Relaxed structures: R-3c Al2O3(01-12) on Pnma SnSe(100)

4 cells of Al2O3(01-12) on 5 of SnSe(100), with [2-1-10] along [001]; the film is strained by +0.5% and −3.0% in the plane and +1.2% along its normal. The learned potential PET-MAD placed the film on the substrate, for up to three pairs of terminations. DFT then relaxed up to 6 Å on each side of the interface, with the rest of the substrate held and the rest of the film rigid, and the same atoms of each slab alone.

The interface (80 Al, 120 O, 40 Se and 40 Sn atoms), relaxed in r2SCAN+rVV10:
280
Lattice="0 4.6081 0 -20.561 0 0 0 0 53.76" pbc="T T F"
Sn -17.493 4.126 7.33
Sn -13.381 4.126 7.33
Sn -9.268 4.126 7.33
Sn -5.156 4.126 7.33
Sn -1.044 4.126 7.33
Se -19.549 2.27 7.635
Se -15.437 2.27 7.635
Se -11.324 2.27 7.635
Se -7.212 2.27 7.635
Se -3.1 2.27 7.635
Se -17.494 4.575 10.032
Se -13.382 4.575 10.032
Se -9.27 4.575 10.032
Se -5.158 4.575 10.032
Se -1.046 4.575 10.032
Sn -19.551 1.81 10.334
Sn -15.439 1.81 10.334
Sn -11.327 1.81 10.334
Sn -7.215 1.81 10.334
Sn -3.103 1.81 10.334
Sn -17.477 2.869 13.094
Sn -13.365 2.869 13.094
Sn -9.252 2.869 13.094
Sn -5.14 2.869 13.094
Sn -1.028 2.869 13.094
Se -19.533 0.089 13.429
Se -15.421 0.089 13.429
Se -11.309 0.089 13.429
Se -7.196 0.089 13.429
Se -3.084 0.089 13.429
Se -17.477 2.393 15.819
Se -13.365 2.393 15.819
Se -9.252 2.393 15.819
Se -5.14 2.393 15.819
Se -1.028 2.393 15.819
Sn -19.533 0.565 16.154
Sn -15.421 0.565 16.154
Sn -11.309 0.565 16.154
Sn -7.196 0.565 16.154
Sn -3.084 0.565 16.154
Sn -17.477 4.043 18.837
Sn -13.365 4.043 18.837
Sn -9.252 4.043 18.837
Sn -5.14 4.043 18.837
Sn -1.028 4.043 18.837
Se -19.533 2.216 19.172
Se -15.421 2.216 19.172
Se -11.309 2.216 19.172
Se -7.196 2.216 19.172
Se -3.084 2.216 19.172
Se -17.477 4.519 21.562
Se -13.365 4.519 21.562
Se -9.252 4.519 21.562
Se -5.14 4.519 21.562
Se -1.028 4.519 21.562
Sn -19.533 1.739 21.897
Sn -15.421 1.739 21.897
Sn -11.309 1.739 21.897
Sn -7.196 1.739 21.897
Sn -3.084 1.739 21.897
Sn -17.468 2.854 24.586
Sn -13.362 2.868 24.608
Se -15.405 0.103 24.714
Sn -1.011 2.841 24.712
Se -19.535 0.091 24.812
Sn -9.225 2.885 24.82
Se -11.269 0.108 24.917
Sn -5.103 2.875 24.878
Se -3.079 0.104 24.959
Se -7.173 0.113 25.071
Se -17.433 2.413 27.305
Se -13.448 2.414 27.344
Sn -15.444 0.439 27.445
Sn -19.431 0.431 27.535
Se -0.911 2.36 27.454
Sn -11.449 0.505 27.621
Sn -2.956 0.479 27.712
Se -9.339 2.333 27.675
Se -5.046 2.328 27.724
Sn -7.203 0.547 27.809
O -15.536 0.419 30.267
O -10.37 0.411 30.296
O -5.235 0.38 30.309
O -0.116 0.397 30.279
O -18.12 1.216 30.284
O -12.947 1.218 30.298
O -7.78 1.234 30.298
O -2.685 1.233 30.267
Al -9.47 1.906 30.582
Al -4.38 1.893 30.607
Al -19.787 1.864 30.691
Al -14.608 1.871 30.677
Al -6.9 4.35 30.697
Al -17.205 4.371 30.677
Al -12.042 4.364 30.68
Al -1.782 4.365 30.675
O -16.135 2.863 31.224
O -10.991 2.865 31.224
O -18.71 3.375 31.235
O -13.565 3.379 31.237
O -8.415 3.388 31.236
O -3.28 3.384 31.23
O -5.856 2.852 31.268
O -0.719 2.854 31.251
Al -17.595 1.982 32.007
Al -12.432 1.98 32.011
Al -7.318 1.977 32.028
Al -2.198 1.984 32.014
Al -20.17 4.252 32.016
Al -15.018 4.255 32.013
Al -9.863 4.277 32.005
Al -4.731 4.269 32.016
O -16.819 0.374 32.431
O -11.675 0.374 32.441
O -1.404 0.377 32.433
O -19.395 1.252 32.441
O -14.255 1.255 32.436
O -9.1 1.273 32.426
O -3.961 1.268 32.43
O -6.538 0.374 32.452
O -17.672 2.681 33.732
O -12.531 2.682 33.735
O -7.389 2.683 33.747
O -2.249 2.683 33.739
O -20.241 3.559 33.738
O -15.103 3.557 33.734
O -9.958 3.564 33.734
O -4.812 3.565 33.742
Al -19.447 1.963 34.12
Al -14.302 1.962 34.116
Al -9.164 1.965 34.111
Al -4.027 1.964 34.115
Al -16.874 4.277 34.117
Al -11.728 4.277 34.117
Al -6.592 4.277 34.123
Al -1.458 4.279 34.118
O -18.337 0.547 34.845
O -13.199 0.545 34.845
O -8.059 0.547 34.849
O -2.916 0.548 34.848
O -15.77 1.086 34.843
O -10.629 1.089 34.846
O -0.347 1.086 34.846
O -5.486 1.089 34.85
Al -17.233 1.963 35.562
Al -12.093 1.963 35.562
Al -6.953 1.963 35.562
Al -1.813 1.963 35.562
Al -19.803 4.28 35.56
Al -14.662 4.28 35.56
Al -9.522 4.28 35.56
Al -4.382 4.28 35.56
O -19.01 2.677 35.914
O -13.87 2.677 35.914
O -8.73 2.677 35.914
O -3.59 2.677 35.914
O -16.438 3.564 35.913
O -11.298 3.564 35.913
O -6.158 3.564 35.913
O -1.017 3.564 35.913
O -19.886 0.375 37.27
O -14.746 0.375 37.27
O -9.606 0.375 37.27
O -4.465 0.375 37.27
O -17.313 1.258 37.271
O -12.173 1.258 37.271
O -7.033 1.258 37.271
O -1.892 1.258 37.271
Al -19.09 1.975 37.624
Al -13.949 1.975 37.624
Al -8.809 1.975 37.624
Al -3.669 1.975 37.624
Al -16.518 4.266 37.623
Al -11.378 4.266 37.623
Al -6.238 4.266 37.623
Al -1.097 4.266 37.623
O -20.553 2.85 38.349
O -15.413 2.85 38.349
O -10.273 2.85 38.349
O -5.132 2.85 38.349
O -17.985 3.392 38.349
O -12.845 3.392 38.349
O -7.705 3.392 38.349
O -2.565 3.392 38.349
Al -16.878 1.976 39.076
Al -11.738 1.976 39.076
Al -6.598 1.976 39.076
Al -1.458 1.976 39.076
Al -19.449 4.266 39.077
Al -14.309 4.266 39.077
Al -9.169 4.266 39.077
Al -4.029 4.266 39.077
O -16.086 0.373 39.429
O -10.946 0.373 39.429
O -5.806 0.373 39.429
O -0.665 0.373 39.429
O -18.654 1.26 39.428
O -13.514 1.26 39.428
O -8.374 1.26 39.428
O -3.233 1.26 39.428
O -16.962 2.679 40.786
O -11.822 2.679 40.786
O -6.681 2.679 40.786
O -1.541 2.679 40.786
O -19.529 3.562 40.786
O -14.389 3.562 40.786
O -9.248 3.562 40.786
O -4.108 3.562 40.786
Al -18.734 1.962 41.138
Al -13.594 1.962 41.138
Al -8.454 1.962 41.138
Al -3.313 1.962 41.138
Al -16.165 4.279 41.139
Al -11.025 4.279 41.139
Al -5.885 4.279 41.139
Al -0.745 4.279 41.139
O -17.629 0.546 41.864
O -12.489 0.546 41.864
O -7.348 0.546 41.864
O -2.208 0.546 41.864
O -20.201 1.087 41.864
O -15.061 1.087 41.864
O -9.921 1.087 41.864
O -4.78 1.087 41.864
Al -16.527 1.962 42.589
Al -11.387 1.962 42.589
Al -6.246 1.962 42.589
Al -1.106 1.962 42.589
Al -19.096 4.279 42.589
Al -13.956 4.279 42.589
Al -8.815 4.279 42.589
Al -3.675 4.279 42.589
O -18.298 2.685 42.967
O -13.157 2.685 42.967
O -8.017 2.685 42.967
O -2.877 2.685 42.967
O -15.726 3.555 42.966
O -10.586 3.555 42.966
O -5.446 3.555 42.966
O -0.306 3.555 42.966
O -19.155 0.383 44.264
O -14.015 0.383 44.264
O -8.874 0.383 44.264
O -3.734 0.383 44.264
O -16.585 1.251 44.265
O -11.445 1.251 44.265
O -6.305 1.251 44.265
O -1.164 1.251 44.265
Al -18.383 1.994 44.698
Al -13.243 1.994 44.698
Al -8.102 1.994 44.698
Al -2.962 1.994 44.698
Al -15.812 4.248 44.697
Al -10.672 4.248 44.697
Al -5.532 4.248 44.697
Al -0.391 4.248 44.697
O -19.841 2.859 45.476
O -14.7 2.859 45.476
O -9.56 2.859 45.476
O -4.42 2.859 45.476
O -17.271 3.382 45.475
O -12.13 3.382 45.475
O -6.99 3.382 45.475
O -1.85 3.382 45.475
Al -16.206 1.846 46.019
Al -11.066 1.846 46.019
Al -5.925 1.846 46.019
Al -0.785 1.846 46.019
Al -18.776 4.397 46.019
Al -13.636 4.397 46.019
Al -8.495 4.397 46.019
Al -3.355 4.397 46.019
O -20.435 0.4 46.433
O -15.295 0.4 46.433
O -10.155 0.4 46.433
O -5.015 0.4 46.433
O -17.866 1.235 46.431
O -12.725 1.235 46.431
O -7.585 1.235 46.431
O -2.445 1.235 46.431

The strained slab of R-3c Al2O3(01-12) alone (80 Al and 120 O atoms), relaxed in r2SCAN+rVV10:
200
Lattice="0 4.6081 0 -20.561 0 0 0 0 30.24" pbc="T T F"
O -15.532 0.394 7.041
O -10.391 0.394 7.041
O -5.251 0.393 7.041
O -0.111 0.394 7.041
O -18.102 1.231 7.041
O -12.961 1.231 7.041
O -7.821 1.231 7.041
O -2.681 1.231 7.041
Al -19.765 1.842 7.451
Al -14.624 1.842 7.451
Al -9.484 1.842 7.451
Al -4.344 1.842 7.451
Al -17.195 4.39 7.451
Al -12.054 4.39 7.451
Al -6.914 4.391 7.451
Al -1.774 4.39 7.451
O -16.129 2.854 8.002
O -10.989 2.854 8.002
O -5.848 2.854 8.001
O -0.708 2.853 8.002
O -18.699 3.379 8.002
O -13.559 3.379 8.002
O -8.418 3.379 8.002
O -3.278 3.378 8.002
Al -17.59 1.986 8.773
Al -12.45 1.986 8.772
Al -7.309 1.986 8.773
Al -2.17 1.986 8.773
Al -20.16 4.246 8.772
Al -15.02 4.246 8.772
Al -9.88 4.246 8.772
Al -4.739 4.246 8.772
O -16.82 0.376 9.206
O -11.68 0.376 9.206
O -6.539 0.376 9.206
O -1.399 0.376 9.206
O -19.39 1.248 9.206
O -14.25 1.249 9.206
O -9.109 1.249 9.206
O -3.969 1.249 9.206
O -17.671 2.679 10.501
O -12.531 2.679 10.501
O -7.391 2.679 10.501
O -2.25 2.679 10.501
O -20.241 3.554 10.501
O -15.101 3.554 10.501
O -9.96 3.554 10.501
O -4.82 3.554 10.501
Al -19.444 1.958 10.884
Al -14.304 1.958 10.884
Al -9.164 1.958 10.884
Al -4.024 1.958 10.884
Al -16.874 4.274 10.884
Al -11.734 4.274 10.884
Al -6.593 4.274 10.884
Al -1.453 4.274 10.884
O -18.338 0.542 11.613
O -13.198 0.542 11.613
O -8.058 0.542 11.613
O -2.918 0.542 11.612
O -15.769 1.082 11.612
O -10.628 1.082 11.612
O -5.488 1.082 11.612
O -0.348 1.082 11.612
Al -17.233 1.958 12.328
Al -12.093 1.958 12.328
Al -6.953 1.958 12.328
Al -1.813 1.958 12.328
Al -19.803 4.275 12.326
Al -14.663 4.275 12.326
Al -9.522 4.275 12.326
Al -4.382 4.275 12.326
O -19.01 2.672 12.68
O -13.87 2.672 12.68
O -8.73 2.672 12.68
O -3.59 2.672 12.68
O -16.438 3.559 12.678
O -11.298 3.559 12.678
O -6.158 3.559 12.678
O -1.018 3.559 12.678
O -19.886 0.37 14.036
O -14.746 0.37 14.036
O -9.606 0.37 14.036
O -4.466 0.37 14.036
O -17.313 1.254 14.036
O -12.173 1.254 14.036
O -7.033 1.254 14.036
O -1.892 1.254 14.036
Al -19.09 1.97 14.389
Al -13.95 1.97 14.389
Al -8.809 1.97 14.389
Al -3.669 1.97 14.389
Al -16.518 4.261 14.388
Al -11.378 4.261 14.388
Al -6.238 4.261 14.388
Al -1.097 4.261 14.388
O -20.553 2.845 15.114
O -15.413 2.845 15.114
O -10.273 2.845 15.114
O -5.133 2.845 15.114
O -17.985 3.387 15.114
O -12.845 3.387 15.114
O -7.705 3.387 15.114
O -2.565 3.387 15.114
Al -16.878 1.971 15.841
Al -11.738 1.971 15.841
Al -6.598 1.971 15.841
Al -1.458 1.971 15.841
Al -19.449 4.262 15.843
Al -14.309 4.262 15.843
Al -9.169 4.262 15.843
Al -4.029 4.262 15.843
O -16.086 0.369 16.195
O -10.946 0.369 16.195
O -5.806 0.369 16.195
O -0.665 0.369 16.195
O -18.654 1.255 16.194
O -13.514 1.255 16.194
O -8.374 1.255 16.194
O -3.233 1.255 16.194
O -16.962 2.674 17.551
O -11.822 2.674 17.551
O -6.681 2.674 17.551
O -1.541 2.674 17.551
O -19.529 3.558 17.551
O -14.389 3.558 17.551
O -9.249 3.558 17.551
O -4.108 3.558 17.551
Al -18.734 1.957 17.903
Al -13.594 1.957 17.903
Al -8.454 1.957 17.903
Al -3.313 1.957 17.903
Al -16.166 4.274 17.905
Al -11.025 4.274 17.905
Al -5.885 4.274 17.905
Al -0.745 4.274 17.905
O -17.629 0.541 18.63
O -12.489 0.541 18.63
O -7.349 0.541 18.63
O -2.208 0.541 18.63
O -20.201 1.083 18.63
O -15.061 1.083 18.63
O -9.921 1.083 18.63
O -4.781 1.083 18.63
Al -16.527 1.958 19.355
Al -11.387 1.958 19.355
Al -6.247 1.958 19.355
Al -1.106 1.958 19.355
Al -19.096 4.274 19.354
Al -13.956 4.274 19.354
Al -8.815 4.274 19.354
Al -3.675 4.274 19.354
O -18.298 2.68 19.732
O -13.157 2.68 19.732
O -8.017 2.68 19.732
O -2.877 2.68 19.732
O -15.727 3.55 19.731
O -10.586 3.55 19.731
O -5.446 3.55 19.731
O -0.306 3.55 19.731
O -19.155 0.378 21.03
O -14.015 0.378 21.03
O -8.874 0.378 21.03
O -3.734 0.378 21.03
O -16.585 1.246 21.031
O -11.445 1.246 21.031
O -6.305 1.246 21.031
O -1.164 1.246 21.031
Al -18.383 1.989 21.463
Al -13.243 1.989 21.463
Al -8.102 1.989 21.463
Al -2.962 1.989 21.463
Al -15.812 4.244 21.462
Al -10.672 4.244 21.462
Al -5.532 4.244 21.462
Al -0.392 4.244 21.462
O -19.841 2.854 22.242
O -14.7 2.854 22.242
O -9.56 2.854 22.242
O -4.42 2.854 22.242
O -17.271 3.377 22.24
O -12.131 3.377 22.24
O -6.99 3.377 22.24
O -1.85 3.377 22.24
Al -16.206 1.841 22.785
Al -11.066 1.841 22.785
Al -5.925 1.841 22.785
Al -0.785 1.841 22.785
Al -18.776 4.393 22.784
Al -13.636 4.393 22.784
Al -8.495 4.393 22.784
Al -3.355 4.393 22.784
O -20.436 0.395 23.198
O -15.295 0.395 23.198
O -10.155 0.395 23.198
O -5.015 0.395 23.198
O -17.866 1.231 23.197
O -12.725 1.231 23.197
O -7.585 1.231 23.197
O -2.445 1.231 23.197
